Relaxed structures: Fm-3m LaSb(100) on I4/mmm TiGa3(001)

5 cells of LaSb(100) on 8 of TiGa3(001), with [031] along [110]; the film is strained by +2.6% and +2.6% in the plane and −0.5% along its normal. The learned potential PET-MAD placed the film on the substrate, for up to three pairs of terminations. DFT then relaxed up to 6 Å on each side of the interface, with the rest of the substrate held and the rest of the film rigid, and the same atoms of each slab alone.

The interface (72 Ga, 20 La, 20 Sb and 24 Ti atoms), relaxed in r2SCAN+rVV10:
136
Lattice="7.5015 7.5015 0 -7.5015 7.5015 0 0 0 38.4" pbc="T T F"
Ga 0.002 1.879 7.585
Ga -1.876 3.754 7.58
Ga 1.875 3.754 7.58
Ga -3.749 5.629 7.585
Ga 0.002 5.629 7.585
Ga 3.753 5.629 7.585
Ga -5.626 7.504 7.58
Ga -1.876 7.504 7.58
Ga 1.875 7.504 7.58
Ga 5.626 7.504 7.58
Ga -3.749 9.38 7.585
Ga 0.002 9.38 7.585
Ga 3.753 9.38 7.585
Ga -1.876 11.255 7.58
Ga 1.875 11.255 7.58
Ga 0.002 13.131 7.585
Ga -1.871 1.872 9.712
Ga -5.622 5.623 9.712
Ga -1.871 5.623 9.712
Ga 1.88 5.623 9.712
Ga -5.622 9.373 9.712
Ga -1.871 9.373 9.712
Ga 1.88 9.373 9.712
Ga -1.871 13.124 9.712
Ti 0.001 3.745 9.825
Ti -3.75 7.496 9.825
Ti 0.001 7.496 9.825
Ti 3.752 7.496 9.825
Ti -3.75 11.247 9.825
Ti 0.001 11.247 9.825
Ti 3.752 11.247 9.825
Ti 0.001 14.998 9.825
Ga 0.003 1.877 11.923
Ga -1.875 3.752 11.924
Ga 1.876 3.752 11.924
Ga -3.748 5.627 11.923
Ga 0.003 5.627 11.923
Ga 3.753 5.627 11.923
Ga -5.626 7.503 11.924
Ga -1.875 7.503 11.924
Ga 1.876 7.503 11.924
Ga 5.627 7.503 11.924
Ga -3.748 9.378 11.923
Ga 0.003 9.378 11.923
Ga 3.754 9.378 11.923
Ga -1.875 11.254 11.924
Ga 1.876 11.254 11.924
Ga 0.003 13.129 11.923
Ga 0.001 0 14.14
Ti -1.859 1.876 14.105
Ti 1.876 1.884 14.1
Ga -3.75 3.751 14.135
Ga -0.004 3.762 14.106
Ga 3.751 3.751 14.103
Ti -1.876 5.641 14.105
Ti 1.885 5.626 14.1
Ga -3.762 7.497 14.106
Ga 0.001 7.501 14.14
Ga 3.763 7.506 14.106
Ti -1.884 9.376 14.1
Ti 1.877 9.361 14.105
Ga 0.005 11.241 14.106
Ti -1.875 13.118 14.1
Ti 1.86 13.126 14.105
Ga -0.027 1.898 16.302
Ga -1.856 3.79 16.265
Ga 1.87 3.785 16.268
Ga -3.79 5.645 16.265
Ga 3.785 5.632 16.268
Ga -0.009 5.665 16.315
Ga -5.664 7.492 16.315
Ga -1.898 7.474 16.302
Ga 1.899 7.529 16.302
Ga 5.665 7.511 16.315
Ga 0.011 9.338 16.315
Ga -3.785 9.371 16.268
Ga 3.791 9.358 16.265
Ga -1.869 11.218 16.268
Ga 1.857 11.213 16.265
Ga 0.027 13.105 16.302
Ti -3.751 3.751 18.193
Ga 1.802 1.979 18.376
Ti -0.052 3.939 18.414
Ga 1.979 5.7 18.376
Ti -3.939 7.449 18.414
Ti 3.939 7.553 18.414
Ga -1.978 9.303 18.376
Ti 0.052 11.064 18.414
Ga -1.802 13.024 18.376
Ti 3.751 3.751 18.534
Ti 0 0 18.556
Ti 0 7.502 18.556
Ga -1.779 2.032 18.691
Ga -2.032 5.723 18.691
Ga 2.032 9.28 18.691
Ga 1.779 12.971 18.691
La -3.751 3.751 20.873
Sb -0.577 5.342 21.012
Sb -5.342 6.925 21.011
Sb 5.341 8.079 21.012
Sb 0.577 9.662 21.011
La 0.81 2.334 21.29
Sb 3.75 3.751 21.308
La 2.333 6.691 21.29
La -2.334 8.313 21.29
La -0.812 12.67 21.289
Sb -3.752 3.751 24.23
La 3.75 3.751 24.431
La -0.764 5.262 24.369
La -5.262 6.739 24.369
La 5.26 8.265 24.369
La 0.762 9.742 24.369
Sb 0.715 2.259 24.461
Sb 2.257 6.786 24.46
Sb -2.259 8.219 24.46
Sb -0.718 12.746 24.46
Sb 3.743 3.752 27.614
Sb -0.758 5.252 27.614
Sb -5.259 6.752 27.614
Sb 5.243 8.253 27.614
Sb 0.742 9.753 27.614
La 0.755 2.251 27.665
La -3.746 3.751 27.665
La 2.255 6.752 27.665
La -2.246 8.252 27.665
La -0.745 12.753 27.665
La 3.755 3.754 30.746
La -0.746 5.255 30.746
La -5.247 6.755 30.746
La 5.255 8.255 30.746
La 0.755 9.756 30.746
Sb 0.75 2.251 30.914
Sb -3.751 3.751 30.914
Sb 2.25 6.752 30.914
Sb -2.251 8.252 30.914
Sb -0.751 12.753 30.914

The strained slab of Fm-3m LaSb(100) alone (20 La and 20 Sb atoms), relaxed in r2SCAN+rVV10:
40
Lattice="7.5015 7.5015 0 -7.5015 7.5015 0 0 0 23.04" pbc="T T F"
Sb 3.747 3.746 6.617
Sb -0.754 5.246 6.617
Sb -5.255 6.747 6.617
Sb 5.247 8.247 6.617
Sb 0.747 9.747 6.617
La 0.748 2.246 6.757
La 2.249 6.747 6.757
La -2.252 8.247 6.757
La 3.749 11.248 6.757
La -0.752 12.748 6.757
Sb 0.748 2.244 9.918
La -0.751 5.244 9.871
La -5.252 6.744 9.871
Sb 2.248 6.745 9.918
Sb -2.253 8.246 9.918
La 5.25 8.245 9.871
La 0.749 9.745 9.871
La -3.752 11.245 9.871
Sb 3.748 11.246 9.918
Sb -0.753 12.747 9.918
Sb -0.758 5.24 13.119
Sb -5.259 6.741 13.119
Sb 5.243 8.241 13.119
Sb 0.742 9.741 13.119
Sb -3.759 11.242 13.119
La 0.755 2.239 13.171
La 2.255 6.74 13.171
La -2.246 8.241 13.171
La 3.755 11.241 13.171
La -0.745 12.741 13.171
La -0.746 5.243 16.251
La -5.247 6.744 16.251
La 5.255 8.244 16.251
La 0.754 9.744 16.251
La -3.746 11.244 16.251
Sb 0.749 2.239 16.419
Sb 2.25 6.74 16.419
Sb -2.251 8.241 16.419
Sb 3.75 11.241 16.419
Sb -0.751 12.741 16.419

The interface (72 Ga, 20 La, 20 Sb and 24 Ti atoms), relaxed in r2SCAN+rVV10:
136
Lattice="7.5015 7.5015 0 -7.5015 7.5015 0 0 0 38.4" pbc="T T F"
Ga 0.005 3.735 7.452
Ga -3.746 7.486 7.452
Ga 0.005 7.486 7.452
Ga 3.756 7.486 7.452
Ga -3.746 11.237 7.452
Ga 0.005 11.237 7.452
Ga 3.755 11.237 7.452
Ga 0.005 14.988 7.452
Ti -1.871 5.615 7.768
Ti 1.88 5.615 7.768
Ti -5.622 9.365 7.768
Ti -1.871 9.365 7.768
Ti 1.88 9.365 7.768
Ti 5.63 9.365 7.768
Ti -1.871 13.116 7.768
Ti 1.88 13.116 7.768
Ga 0.003 1.872 9.861
Ga -1.869 3.747 9.86
Ga 1.882 3.747 9.86
Ga -3.748 5.623 9.861
Ga 0.003 5.623 9.861
Ga 3.754 5.623 9.861
Ga -5.62 7.498 9.86
Ga -1.869 7.498 9.86
Ga 1.882 7.498 9.86
Ga 5.632 7.498 9.86
Ga -3.748 9.374 9.861
Ga 0.003 9.374 9.861
Ga 3.754 9.374 9.861
Ga -1.869 11.249 9.86
Ga 1.882 11.248 9.86
Ga 0.003 13.124 9.861
Ga -1.872 1.871 11.993
Ga -5.623 5.622 11.993
Ga -1.873 5.622 11.993
Ga 1.878 5.622 11.993
Ga -5.623 9.373 11.993
Ga -1.873 9.373 11.993
Ga 1.878 9.373 11.993
Ga -1.873 13.124 11.993
Ti 0.001 3.747 12.11
Ti -3.75 7.498 12.11
Ti 0.001 7.498 12.11
Ti 3.752 7.498 12.11
Ti -3.75 11.248 12.11
Ti 0.001 11.248 12.11
Ti 3.752 11.248 12.11
Ti 0.001 14.999 12.11
Ga 0.002 1.859 14.245
Ga -1.878 3.745 14.233
Ga -3.751 5.62 14.241
Ga 0.002 5.619 14.238
Ga -1.879 7.497 14.246
Ga 1.869 11.239 14.249
Ga 1.881 3.748 14.252
Ga 3.752 5.617 14.267
Ga -5.627 7.485 14.254
Ga 1.888 7.499 14.252
Ga 5.623 7.487 14.259
Ga -3.758 9.378 14.259
Ga -0.002 9.37 14.251
Ga 3.764 9.364 14.251
Ga -1.879 11.244 14.265
Ga -0.004 13.119 14.258
Ga -0.049 3.714 16.319
Ga 0.013 7.443 16.325
Ga -3.715 7.512 16.346
Ga 3.716 11.28 16.328
Ti 1.888 5.537 16.435
Ti -1.893 5.599 16.396
Ti -5.644 5.693 16.446
Ga 3.736 7.46 16.431
Ga 7.472 7.51 16.393
Ti -5.623 9.373 16.449
Ti 1.87 9.358 16.437
Ti 5.545 9.353 16.432
Ga -3.718 11.227 16.429
Ga 0.013 11.271 16.393
Ti -1.803 9.375 16.451
Ti 5.629 5.628 16.574
Ga -0.054 1.874 18.35
Ga -0.065 5.602 18.431
Ga 1.854 7.45 18.375
Ga -3.73 9.339 18.432
Ga 1.907 11.273 18.369
Ga -1.908 3.781 18.503
Ga -3.722 5.655 18.543
Ga -1.853 7.446 18.488
Ga 3.652 5.598 18.619
Ga -5.557 7.546 18.631
Ga 0.069 9.254 18.648
Ga 3.708 9.464 18.608
Ga -1.864 11.111 18.601
Ga 1.719 3.695 18.651
Ga 5.656 7.56 18.677
Ga 0.107 13.078 18.664
La -1.925 12.921 21.126
Sb 2.568 3.839 21.242
Sb -6.396 6.9 21.221
Sb 4.069 8.437 21.185
La -0.423 2.432 21.321
Sb -1.906 5.333 21.33
La 1.018 6.851 21.272
La -3.393 8.249 21.31
Sb -0.393 9.875 21.258
La 2.665 11.409 21.333
Sb -0.409 2.351 24.53
La 2.604 3.864 24.476
La -1.909 5.365 24.511
La -6.43 6.868 24.487
Sb 1.097 6.871 24.511
Sb -3.417 8.371 24.529
La 4.082 8.352 24.472
La -0.414 9.878 24.481
Sb 2.577 11.364 24.535
Sb -1.918 12.873 24.463
Sb 2.58 3.864 27.707
Sb -1.921 5.364 27.707
Sb -6.422 6.865 27.707
Sb 4.08 8.365 27.707
Sb -0.421 9.865 27.707
La -0.408 2.363 27.758
La 1.092 6.864 27.758
La -3.409 8.364 27.758
La 2.592 11.365 27.758
La -1.909 12.865 27.758
La 2.592 3.867 30.839
La -1.909 5.367 30.839
La -6.41 6.867 30.839
La 4.092 8.368 30.839
La -0.409 9.868 30.839
Sb -0.414 2.363 31.007
Sb 1.087 6.864 31.007
Sb -3.414 8.364 31.007
Sb 2.587 11.365 31.007
Sb -1.914 12.865 31.007
